Relaxed structures from a DFT study of interstitial C next to interstitial O in Si (Fd-3m)

They can include metastable forms and reference structures, such as a clean host or a free molecule. Learned potentials proposed many of the starting structures, and made any amorphous part.

A periodic cell (COSi216, charge +1, net moment 1 μB), relaxed in HSE06:
218
Lattice="16.3327 0 0 0 0 16.3327 0 -16.3327 0" pbc="T T T"
Si 0.674 -15.645 0.671
Si 6.133 -15.649 0.684
Si 11.54 -15.641 0.67
Si 3.406 -12.921 0.684
Si 8.848 -12.926 0.689
Si 14.279 -12.91 0.671
Si 0.679 -10.209 0.681
Si 6.129 -10.207 0.689
Si 11.568 -10.206 0.678
Si 3.414 -7.515 0.67
Si 8.849 -7.487 0.678
Si 14.286 -7.497 0.675
Si 0.678 -4.782 0.663
Si 6.145 -4.776 0.671
Si 11.557 -4.768 0.675
Si 3.41 -2.048 0.671
Si 8.846 -2.043 0.681
Si 14.273 -2.044 0.663
Si 4.769 -14.286 2.035
Si 15.642 -14.275 2.016
Si 2.04 -11.564 2.04
Si 7.483 -11.572 2.049
Si 12.92 -11.565 2.048
Si 10.204 -8.851 2.04
Si 15.643 -8.864 2.033
Si 2.038 -6.167 1.998
Si 7.49 -6.134 2.048
Si 12.916 -6.139 2.025
Si 4.78 -3.413 2.016
Si 10.19 -3.412 2.033
Si 15.633 -3.422 2.004
Si 2.038 -0.684 2.014
Si 7.491 -0.682 2.04
Si 12.888 -0.685 1.998
Si 10.196 -14.29 2.055
Si 4.765 -8.859 2.055
Si 14.224 -15.626 3.319
Si 3.429 -4.83 3.319
Si 0.664 -2.058 3.343
Si 3.398 -15.657 3.37
Si 8.834 -15.652 3.416
Si 0.669 -12.92 3.386
Si 6.12 -12.934 3.41
Si 11.559 -12.925 3.409
Si 3.402 -10.221 3.416
Si 8.845 -10.21 3.404
Si 14.285 -10.211 3.41
Si 0.685 -7.518 3.374
Si 6.13 -7.496 3.409
Si 11.563 -7.492 3.401
Si 8.843 -4.77 3.41
Si 14.277 -4.777 3.373
Si 6.135 -2.053 3.386
Si 11.536 -2.037 3.374
Si 2.035 -3.499 4.619
Si 15.556 -0.687 4.619
Si 2.042 -14.288 4.719
Si 15.628 -6.177 4.705
Si 12.878 -3.427 4.705
Si 4.767 -0.68 4.719
Si 7.462 -14.302 4.78
Si 12.924 -14.289 4.76
Si 4.753 -11.593 4.78
Si 10.194 -11.572 4.771
Si 15.65 -11.572 4.768
Si 2.041 -8.853 4.767
Si 7.483 -8.86 4.771
Si 12.919 -8.851 4.767
Si 4.766 -6.131 4.76
Si 10.204 -6.136 4.767
Si 7.482 -3.405 4.768
Si 10.202 -0.681 4.767
Si 0.543 -15.621 5.941
Si 3.434 -2.18 5.941
Si 0.7 -4.846 6.013
Si 14.209 -2.022 6.013
Si 6.093 -15.672 6.141
Si 11.566 -15.649 6.123
Si 3.383 -12.961 6.141
Si 8.833 -12.937 6.131
Si 14.295 -12.939 6.13
Si 0.68 -10.213 6.128
Si 6.118 -10.222 6.131
Si 11.563 -10.213 6.127
Si 3.406 -7.488 6.123
Si 8.842 -7.492 6.127
Si 14.29 -7.491 6.121
Si 6.116 -4.76 6.13
Si 11.564 -4.765 6.121
Si 8.842 -2.042 6.128
Si 1.718 -1.004 6.962
Si 15.67 -3.385 7.214
Si 4.701 -14.354 7.522
Si 10.205 -14.289 7.487
Si 15.665 -14.308 7.488
Si 2.041 -11.573 7.49
Si 7.473 -11.582 7.498
Si 12.931 -11.571 7.485
Si 4.765 -8.849 7.487
Si 10.224 -8.831 7.488
Si 15.652 -8.848 7.484
Si 2.037 -6.127 7.478
Si 7.483 -6.124 7.485
Si 12.991 -6.064 7.479
Si 4.747 -3.39 7.488
Si 10.207 -3.403 7.484
Si 7.482 -0.681 7.49
Si 12.928 -0.686 7.478
O 0.53 -2.192 7.719
C 2.199 -0.523 8.618
Si 14.298 -15.661 8.843
Si 8.845 -15.649 8.847
Si 11.57 -12.93 8.847
Si 3.406 -10.21 8.847
Si 8.851 -10.203 8.845
Si 14.292 -10.209 8.845
Si 0.683 -7.486 8.842
Si 6.125 -7.485 8.847
Si 11.606 -7.449 8.835
Si 3.394 -4.757 8.843
Si 8.846 -4.762 8.845
Si 14.4 -4.655 8.826
Si 11.569 -2.039 8.842
Si 6.097 -12.958 8.852
Si 0.698 -12.94 8.855
Si 6.114 -2.024 8.855
Si 3.431 -15.624 9.1
Si 1.023 -1.699 9.35
Si 7.494 -14.284 10.214
Si 12.934 -14.294 10.206
Si 4.77 -11.561 10.214
Si 10.215 -11.56 10.206
Si 15.654 -11.575 10.202
Si 2.045 -8.847 10.204
Si 7.495 -8.84 10.206
Si 12.939 -8.833 10.199
Si 4.761 -6.121 10.206
Si 10.221 -6.115 10.199
Si 15.68 -6.098 10.196
Si 7.48 -3.401 10.202
Si 12.957 -3.375 10.196
Si 10.208 -0.677 10.204
Si 2.039 -14.205 10.327
Si 4.85 -0.683 10.327
Si 2.131 -3.465 10.362
Si 15.59 -0.591 10.362
Si 14.299 -7.463 11.549
Si 11.592 -4.755 11.549
Si 11.568 -15.65 11.567
Si 6.188 -15.629 11.636
Si 3.426 -12.867 11.636
Si 8.853 -12.917 11.567
Si 14.292 -12.927 11.57
Si 0.682 -10.207 11.562
Si 6.138 -10.201 11.567
Si 11.574 -10.193 11.561
Si 3.404 -7.487 11.567
Si 8.861 -7.481 11.561
Si 0.68 -4.789 11.629
Si 6.128 -4.763 11.57
Si 8.848 -2.04 11.562
Si 14.266 -2.042 11.629
Si 0.683 -15.586 11.669
Si 3.469 -2.039 11.669
Si 10.211 -14.283 12.926
Si 7.491 -11.563 12.933
Si 12.929 -11.56 12.921
Si 4.772 -8.844 12.926
Si 10.211 -8.844 12.927
Si 15.654 -8.836 12.911
Si 7.495 -6.126 12.921
Si 12.933 -6.122 12.92
Si 10.219 -3.401 12.911
Si 4.779 -14.275 12.957
Si 15.633 -14.247 12.99
Si 2.038 -11.532 12.963
Si 2.055 -6.148 12.959
Si 4.808 -3.422 12.99
Si 15.651 -3.404 12.96
Si 2.052 -0.67 12.97
Si 7.523 -0.684 12.963
Si 12.907 -0.667 12.959
Si 3.417 -15.638 14.313
Si 8.864 -15.642 14.303
Si 14.275 -15.64 14.313
Si 0.683 -12.899 14.32
Si 6.138 -12.917 14.309
Si 11.567 -12.919 14.284
Si 3.413 -10.191 14.303
Si 8.851 -10.204 14.292
Si 14.291 -10.195 14.274
Si 0.681 -7.503 14.297
Si 6.136 -7.487 14.284
Si 11.572 -7.483 14.283
Si 3.414 -4.78 14.313
Si 8.859 -4.764 14.274
Si 14.283 -4.772 14.297
Si 0.682 -2.04 14.309
Si 6.156 -2.039 14.32
Si 11.552 -2.041 14.297
Si 12.927 -8.849 15.642
Si 10.206 -6.128 15.642
Si 15.646 -6.14 15.645
Si 12.915 -3.409 15.645
Si 2.044 -14.279 15.66
Si 7.495 -14.287 15.66
Si 12.912 -14.277 15.659
Si 4.768 -11.56 15.66
Si 10.207 -11.567 15.654
Si 15.643 -11.546 15.655
Si 2.042 -8.856 15.656
Si 7.488 -8.848 15.654
Si 4.777 -6.143 15.659
Si 2.045 -3.412 15.655
Si 7.509 -3.412 15.655
Si 4.776 -0.679 15.66
Si 10.199 -0.68 15.656
Si 15.643 -0.677 15.655

A periodic cell (COSi216), relaxed in HSE06:
218
Lattice="16.3327 0 0 0 0 16.3327 0 -16.3327 0" pbc="T T T"
Si 0.674 -15.645 0.668
Si 6.134 -15.65 0.682
Si 11.541 -15.641 0.669
Si 3.405 -12.921 0.681
Si 8.849 -12.926 0.69
Si 14.279 -12.91 0.672
Si 0.679 -10.21 0.682
Si 6.129 -10.206 0.69
Si 11.568 -10.207 0.679
Si 3.414 -7.514 0.669
Si 8.848 -7.487 0.679
Si 14.287 -7.498 0.676
Si 0.678 -4.783 0.659
Si 6.145 -4.776 0.672
Si 11.556 -4.768 0.676
Si 3.41 -2.048 0.668
Si 8.845 -2.043 0.681
Si 14.272 -2.044 0.659
Si 4.769 -14.286 2.032
Si 15.642 -14.275 2.016
Si 2.04 -11.563 2.039
Si 12.921 -11.566 2.049
Si 10.204 -8.851 2.04
Si 15.643 -8.866 2.035
Si 2.038 -6.169 1.995
Si 7.489 -6.134 2.049
Si 12.916 -6.139 2.026
Si 4.779 -3.413 2.016
Si 10.189 -3.412 2.036
Si 15.632 -3.422 1.999
Si 2.038 -0.684 2.012
Si 7.492 -0.682 2.038
Si 12.886 -0.684 1.995
Si 10.197 -14.29 2.057
Si 7.483 -11.572 2.05
Si 4.765 -8.858 2.057
Si 14.222 -15.629 3.314
Si 3.426 -4.833 3.314
Si 0.662 -2.06 3.337
Si 3.399 -15.656 3.368
Si 8.833 -15.652 3.416
Si 0.672 -12.92 3.384
Si 6.119 -12.936 3.41
Si 11.56 -12.926 3.412
Si 3.403 -10.222 3.417
Si 8.845 -10.21 3.406
Si 14.286 -10.213 3.413
Si 0.685 -7.518 3.374
Si 6.129 -7.495 3.413
Si 11.563 -7.492 3.403
Si 8.841 -4.769 3.413
Si 14.279 -4.776 3.373
Si 6.136 -2.051 3.384
Si 11.537 -2.037 3.374
Si 2.038 -3.498 4.607
Si 15.557 -0.684 4.608
Si 2.037 -14.29 4.713
Si 15.631 -6.174 4.706
Si 12.881 -3.424 4.706
Si 4.766 -0.685 4.713
Si 7.458 -14.305 4.783
Si 12.928 -14.29 4.761
Si 4.75 -11.597 4.783
Si 10.194 -11.573 4.773
Si 15.651 -11.577 4.77
Si 2.041 -8.853 4.767
Si 7.482 -8.861 4.773
Si 12.92 -8.851 4.77
Si 4.765 -6.127 4.761
Si 10.204 -6.135 4.77
Si 7.478 -3.404 4.77
Si 10.202 -0.681 4.767
Si 0.557 -15.642 5.927
Si 3.413 -2.165 5.927
Si 0.703 -4.839 6.01
Si 14.216 -2.019 6.01
Si 6.084 -15.671 6.141
Si 11.568 -15.65 6.124
Si 3.383 -12.971 6.141
Si 14.305 -12.951 6.137
Si 8.83 -12.938 6.132
Si 0.682 -10.215 6.128
Si 6.117 -10.225 6.132
Si 11.564 -10.215 6.129
Si 3.405 -7.487 6.124
Si 8.84 -7.49 6.129
Si 14.291 -7.488 6.122
Si 11.566 -4.764 6.122
Si 6.104 -4.749 6.137
Si 8.84 -2.04 6.128
Si 1.747 -0.975 7.005
Si 15.685 -3.37 7.219
Si 4.687 -14.368 7.537
Si 10.205 -14.291 7.488
Si 15.684 -14.328 7.482
Si 2.042 -11.579 7.489
Si 7.468 -11.587 7.503
Si 12.936 -11.576 7.483
Si 4.764 -8.85 7.488
Si 10.224 -8.831 7.489
Si 15.654 -8.847 7.485
Si 2.039 -6.12 7.478
Si 7.478 -6.119 7.483
Si 12.996 -6.059 7.483
Si 4.726 -3.37 7.482
Si 10.208 -3.401 7.485
Si 7.476 -0.681 7.489
Si 12.935 -0.683 7.478
O 0.532 -2.19 7.716
C 2.196 -0.528 8.64
Si 14.312 -15.669 8.848
Si 8.841 -15.65 8.847
Si 11.572 -12.932 8.848
Si 3.405 -10.213 8.847
Si 8.85 -10.205 8.845
Si 14.295 -10.211 8.845
Si 0.685 -7.482 8.841
Si 6.123 -7.482 8.848
Si 11.607 -7.447 8.835
Si 8.844 -4.76 8.845
Si 3.385 -4.742 8.848
Si 14.408 -4.647 8.826
Si 11.573 -2.038 8.841
Si 0.705 -12.953 8.855
Si 6.089 -12.966 8.855
Si 6.102 -2.017 8.855
Si 3.41 -15.645 9.105
Si 1.044 -1.678 9.336
Si 7.492 -14.287 10.22
Si 12.941 -14.298 10.2
Si 4.768 -11.563 10.22
Si 10.216 -11.561 10.206
Si 15.659 -11.582 10.196
Si 2.045 -8.846 10.203
Si 7.494 -8.839 10.206
Si 12.941 -8.834 10.198
Si 4.756 -6.114 10.2
Si 10.221 -6.114 10.198
Si 15.683 -6.094 10.2
Si 7.473 -3.396 10.196
Si 12.961 -3.372 10.2
Si 10.209 -0.677 10.203
Si 2.065 -14.2 10.322
Si 4.855 -0.657 10.322
Si 2.101 -3.461 10.355
Si 15.594 -0.621 10.354
Si 14.301 -7.463 11.547
Si 11.592 -4.754 11.547
Si 11.571 -15.651 11.565
Si 0.685 -15.587 11.645
Si 6.196 -15.634 11.649
Si 3.421 -12.859 11.648
Si 8.854 -12.918 11.566
Si 14.296 -12.931 11.567
Si 0.683 -10.21 11.56
Si 6.137 -10.201 11.566
Si 11.575 -10.194 11.56
Si 3.404 -7.484 11.565
Si 8.861 -7.48 11.56
Si 0.685 -4.794 11.64
Si 6.124 -4.759 11.567
Si 3.468 -2.037 11.645
Si 8.845 -2.039 11.56
Si 14.261 -2.037 11.639
Si 10.213 -14.284 12.925
Si 7.491 -11.564 12.932
Si 12.931 -11.562 12.918
Si 4.771 -8.842 12.925
Si 10.211 -8.844 12.926
Si 15.655 -8.838 12.908
Si 7.493 -6.124 12.918
Si 12.934 -6.121 12.918
Si 10.217 -3.4 12.908
Si 4.782 -14.274 12.957
Si 15.642 -14.255 12.98
Si 2.041 -11.524 12.971
Si 2.053 -6.154 12.966
Si 4.8 -3.412 12.98
Si 15.649 -3.406 12.961
Si 2.052 -0.67 12.955
Si 7.531 -0.682 12.972
Si 12.902 -0.669 12.965
Si 3.415 -15.64 14.306
Si 8.871 -15.643 14.308
Si 14.277 -15.639 14.308
Si 0.681 -12.901 14.317
Si 6.138 -12.917 14.31
Si 11.569 -12.919 14.283
Si 3.412 -10.184 14.307
Si 8.851 -10.204 14.292
Si 14.292 -10.196 14.273
Si 0.682 -7.509 14.301
Si 6.136 -7.486 14.283
Si 11.572 -7.483 14.282
Si 3.416 -4.777 14.308
Si 8.858 -4.763 14.273
Si 14.282 -4.772 14.298
Si 0.685 -2.037 14.302
Si 6.154 -2.041 14.317
Si 11.546 -2.04 14.3
Si 12.927 -8.849 15.642
Si 10.205 -6.128 15.642
Si 15.645 -6.143 15.644
Si 2.045 -3.411 15.65
Si 12.912 -3.409 15.644
Si 15.644 -0.677 15.65
Si 2.044 -14.279 15.656
Si 7.497 -14.286 15.66
Si 12.914 -14.278 15.658
Si 4.769 -11.557 15.66
Si 10.207 -11.568 15.653
Si 15.643 -11.547 15.653
Si 2.042 -8.856 15.661
Si 7.487 -8.847 15.653
Si 4.777 -6.14 15.658
Si 7.507 -3.412 15.654
Si 4.775 -0.678 15.656
Si 10.199 -0.68 15.661
